Relaxed structures from a DFT study of gaseous Rh(Me-amd)(CO)2; name: dicarbonyl(N,N'-dimethylacetamidinato)rhodium

They can include metastable forms and fragments. An ion may have rearranged or come apart. Learned potentials proposed many of the starting structures.

The cation of Rh(Me-amd)(CO)2 (6 C, 9 H, 2 N, 2 O and 1 Rh atoms, charge +1, doublet), relaxed in ωB97X-D3(BJ):
20
pbc="F F F"
Rh 1.59 -0.258 0.661
C -0.024 2.457 -0.285
N 0.191 1.051 -0.035
C -0.726 0.109 -0.302
C -2.086 0.351 -0.865
N -0.184 -1.063 0.049
C -0.86 -2.335 -0.076
H 0.781 3.04 0.176
H -0.021 2.645 -1.373
H -0.995 2.785 0.121
H -2.726 0.827 -0.103
H -2.027 1.032 -1.727
H -2.563 -0.584 -1.185
H -0.227 -3.126 0.341
H -1.058 -2.557 -1.139
H -1.822 -2.317 0.463
C 3.064 0.87 1.123
O 3.92 1.558 1.389
C 2.599 -1.784 1.223
O 3.174 -2.702 1.545

The anion of Rh(Me-amd)(CO)2 (6 C, 9 H, 2 N, 2 O and 1 Rh atoms, charge -1, doublet), relaxed in ωB97X-D3(BJ):
20
pbc="F F F"
Rh -0.954 0.149 -1.708
C -0.558 -2.267 0.823
N -0.35 -1.035 0.117
C 0.38 -0.054 0.623
C 1.089 -0.193 1.957
N 0.418 1.028 -0.132
C 1.174 2.199 0.212
H -1.203 -2.923 0.216
H -1.065 -2.141 1.805
H 0.381 -2.83 1.019
H 1.662 0.705 2.222
H 0.355 -0.387 2.757
H 1.778 -1.054 1.937
H 0.819 2.703 1.138
H 1.076 2.934 -0.603
H 2.262 2.011 0.34
C -2.526 -0.598 -2.315
O -3.401 -1.08 -2.919
C -0.642 1.1 -3.255
O -0.693 1.733 -4.236
